Relaxed structures: Cmcm Pd3S(110) on Fm-3m Cu(110)

1 cell of Pd3S(110) on 3 of Cu(110), with [1-10] along [1-1-2]; the film is strained by −1.9% and −4.0% in the plane and +3.2% along its normal. The learned potential PET-MAD placed the film on the substrate, for up to three pairs of terminations. DFT then relaxed up to 6 Å on each side of the interface, with the rest of the substrate held and the rest of the film rigid, and the same atoms of each slab alone.

The interface (30 Cu, 18 Pd and 6 S atoms), relaxed in r2SCAN+rVV10:
54
Lattice="2.5239 3.5694 0 -5.0479 3.5694 0 0 0 38.4" pbc="T T F"
Cu -1.258 1.783 6.742
Cu -3.782 5.352 6.742
Cu -1.258 5.352 6.742
Cu -5.044 3.568 7.877
Cu -2.52 3.568 7.877
Cu 0.004 3.568 7.877
Cu -1.257 1.785 9.174
Cu -3.781 5.354 9.174
Cu -1.257 5.354 9.174
Cu -5.046 3.569 10.409
Cu -2.523 3.569 10.409
Cu 0.001 3.569 10.409
Cu -1.262 1.785 11.647
Cu 1.262 1.785 11.647
Cu -1.262 5.354 11.647
Cu -2.526 3.571 12.898
Cu -0.002 3.567 12.903
Cu -2.521 7.136 12.9
Cu -1.266 1.784 14.142
Cu 1.26 1.784 14.15
Cu -1.258 5.349 14.153
Cu -2.529 3.574 15.407
Cu 0 3.568 15.416
Cu -2.524 7.13 15.392
Cu -1.252 1.787 16.638
Cu 1.245 1.778 16.686
Cu -1.261 5.35 16.678
Cu -2.537 7.106 17.845
Cu -2.51 3.559 17.884
Cu 0.022 3.584 17.942
Pd -1.105 1.718 19.191
Pd -1.381 5.447 19.38
S -3.042 4.045 20.071
Pd 0.243 3.381 20.744
Pd 0.225 0.69 21.431
Pd -2.266 2.509 21.593
Pd -2.282 5.205 22.121
S 0.989 4.361 22.88
Pd -0.242 2.587 23.531
Pd -3.541 3.463 23.888
S -2.212 5.239 24.537
Pd 0.988 4.416 25.254
Pd 1.011 1.768 25.931
Pd -1.514 3.552 25.929
Pd -1.499 6.249 26.633
S -0.806 1.877 27.316
Pd 0.465 3.7 27.971
Pd -2.745 4.479 28.306
S -1.478 6.293 29.058
Pd -0.78 1.935 29.71
Pd 1.76 2.896 30.409
Pd -0.715 4.647 30.42
Pd -3.243 3.805 30.957
S -0.15 2.81 31.711

The strained slab of Cmcm Pd3S(110) alone (18 Pd and 6 S atoms), relaxed in r2SCAN+rVV10:
24
Lattice="2.5239 3.5694 0 -5.0479 3.5694 0 0 0 25.6" pbc="T T F"
S -3.479 3.319 6.426
Pd -1.667 1.964 6.633
Pd -2.036 4.947 7.257
Pd 0.113 3.349 8.115
Pd 0.321 0.604 8.2
Pd -2.543 2.59 9.018
Pd -2.823 5.568 9.746
S 1.101 4.362 9.946
Pd -0.275 2.591 10.843
Pd -3.505 3.447 11.276
S -2.153 5.231 11.95
Pd 1.017 4.388 12.603
Pd 1.041 1.74 13.28
Pd -1.485 3.524 13.278
Pd -1.47 6.221 13.982
S -0.776 1.849 14.665
Pd 0.494 3.672 15.32
Pd -2.716 4.451 15.655
S -1.448 6.265 16.407
Pd -0.75 1.907 17.059
Pd 1.79 2.868 17.758
Pd -0.686 4.62 17.769
Pd -3.213 3.777 18.306
S -0.121 2.782 19.06

The interface (30 Cu, 18 Pd and 6 S atoms), relaxed in r2SCAN+rVV10:
54
Lattice="2.5239 3.5694 0 -5.0479 3.5694 0 0 0 38.4" pbc="T T F"
Cu -1.258 1.783 6.864
Cu -3.782 5.352 6.864
Cu -1.258 5.352 6.864
Cu -5.044 3.568 7.999
Cu -2.52 3.568 7.999
Cu 0.004 3.568 7.999
Cu -1.257 1.785 9.296
Cu -3.781 5.354 9.296
Cu -1.257 5.354 9.296
Cu -5.046 3.569 10.532
Cu -2.523 3.569 10.532
Cu 0.001 3.569 10.532
Cu -1.262 1.785 11.77
Cu 1.262 1.785 11.77
Cu -1.262 5.354 11.77
Cu -2.525 3.57 13.031
Cu -0.003 3.568 13.024
Cu -2.523 7.137 13.012
Cu -1.273 1.785 14.273
Cu 1.259 1.787 14.259
Cu -1.258 5.346 14.288
Cu -0.006 3.558 15.543
Cu 2.519 3.571 15.485
Cu -2.53 3.564 15.567
Cu -1.289 1.773 16.805
Cu -3.784 5.344 16.755
Cu -1.251 5.33 16.78
Cu -0.024 0.077 17.927
Cu 0.009 3.414 18.076
Cu -2.495 3.597 18.175
S -1.492 5.669 19.1
Pd -1.227 1.543 19.537
Pd 1.434 2.209 20.042
Pd -1.015 4.013 20.578
Pd -3.581 3.222 21.072
S -0.185 2.266 21.75
Pd 1.191 3.997 22.342
Pd -2.287 5.006 22.789
S -3.411 3.165 23.478
Pd -0.236 2.361 24.111
Pd -0.206 5.045 24.841
Pd -2.728 6.831 24.844
Pd -2.703 4.176 25.514
S 0.517 3.373 26.23
Pd -0.656 1.579 26.847
Pd -1.486 5.989 27.288
S -2.779 4.2 28.126
Pd 1.038 3.13 28.439
Pd -1.705 2.43 29.09
Pd 0.553 0.831 29.839
Pd -1.806 5.213 29.967
Pd 0.325 3.636 30.977
Pd -2.573 3.038 31.496
S -0.724 1.686 31.608

The strained slab of Cmcm Pd3S(110) alone (18 Pd and 6 S atoms), relaxed in r2SCAN+rVV10:
24
Lattice="2.5239 3.5694 0 -5.0479 3.5694 0 0 0 25.6" pbc="T T F"
S -1.558 5.723 6.519
Pd -0.968 1.203 7.313
Pd -0.978 3.933 7.829
Pd -3.438 5.675 7.833
Pd -3.428 3.074 8.492
S -0.204 2.286 9.202
Pd 1.06 4.085 9.94
Pd -2.144 4.88 10.247
S -3.398 3.124 10.931
Pd -0.186 2.317 11.604
Pd -0.175 5.01 12.307
Pd -2.697 6.796 12.309
Pd -2.672 4.141 12.979
S 0.549 3.338 13.696
Pd -0.625 1.544 14.312
Pd -1.454 5.954 14.753
S -2.748 4.165 15.592
Pd 1.069 3.096 15.904
Pd -1.674 2.395 16.555
Pd -4.463 4.366 17.304
Pd -1.775 5.179 17.432
Pd 0.357 3.601 18.443
Pd -2.542 3.003 18.962
S -0.693 1.652 19.073

The interface (30 Cu, 18 Pd and 6 S atoms), relaxed in r2SCAN+rVV10:
54
Lattice="2.5239 3.5694 0 -5.0479 3.5694 0 0 0 38.4" pbc="T T F"
Cu -1.258 1.783 6.662
Cu -3.782 5.352 6.662
Cu -1.258 5.352 6.662
Cu -5.044 3.568 7.797
Cu -2.52 3.568 7.797
Cu 0.004 3.568 7.797
Cu -1.257 1.785 9.095
Cu -3.781 5.354 9.095
Cu -1.257 5.354 9.095
Cu -5.046 3.569 10.329
Cu -2.523 3.569 10.329
Cu 0.001 3.569 10.329
Cu -1.262 1.785 11.568
Cu 1.262 1.785 11.568
Cu -1.262 5.354 11.568
Cu 0 0 12.818
Cu -2.527 3.565 12.819
Cu 0 3.573 12.82
Cu -1.258 1.79 14.08
Cu 1.26 1.786 14.062
Cu -1.269 5.348 14.075
Cu -2.529 3.562 15.318
Cu 0.004 3.581 15.329
Cu 2.52 3.569 15.322
Cu -1.261 1.799 16.61
Cu 1.257 1.781 16.558
Cu -1.262 5.355 16.61
Cu -2.502 3.57 17.79
Cu -0.007 3.603 17.848
Cu 2.501 3.56 17.785
Pd -3.746 5.282 19.172
Pd -1.356 1.89 19.262
Pd -1.272 4.607 19.945
S -2.141 6.823 20.059
Pd 0.881 3.451 21.186
Pd -3.379 4.188 21.775
S -1.018 3.88 22.369
Pd -2.104 1.983 22.978
Pd -2.753 6.483 23.389
S -4.04 4.735 24.089
Pd -0.85 3.867 24.776
Pd -0.831 1.22 25.451
Pd -3.354 3.006 25.453
Pd -3.341 5.714 26.124
S -0.109 4.918 26.849
Pd -1.345 3.162 27.482
Pd -4.579 3.934 27.825
S -3.308 5.748 28.539
Pd -0.073 4.971 29.178
Pd -0.064 2.279 29.901
Pd -2.608 4.081 29.9
Pd -2.587 6.764 30.517
S -1.838 2.467 31.4
Pd -0.575 4.281 31.81

The strained slab of Cmcm Pd3S(110) alone (18 Pd and 6 S atoms), relaxed in r2SCAN+rVV10:
24
Lattice="2.5239 3.5694 0 -5.0479 3.5694 0 0 0 25.92" pbc="T T F"
S -2.822 6.448 6.57
Pd 0.361 1.487 6.754
Pd -1.781 2.85 7.928
Pd 0.875 3.709 8.319
Pd -1.754 5.504 8.403
Pd -4.166 4.619 9.26
S -0.837 3.949 9.833
Pd -2.006 2.06 10.544
Pd -2.859 6.455 10.871
S -4.011 4.659 11.575
Pd -0.805 3.856 12.265
Pd -0.785 1.209 12.939
Pd -3.308 2.996 12.942
Pd -3.296 5.704 13.612
S -0.064 4.907 14.337
Pd -1.299 3.151 14.97
Pd -4.533 3.924 15.313
S -3.262 5.737 16.028
Pd -0.027 4.96 16.666
Pd -0.018 2.268 17.389
Pd -2.562 4.07 17.389
Pd -2.541 6.753 18.006
S -1.792 2.457 18.888
Pd -0.529 4.271 19.299
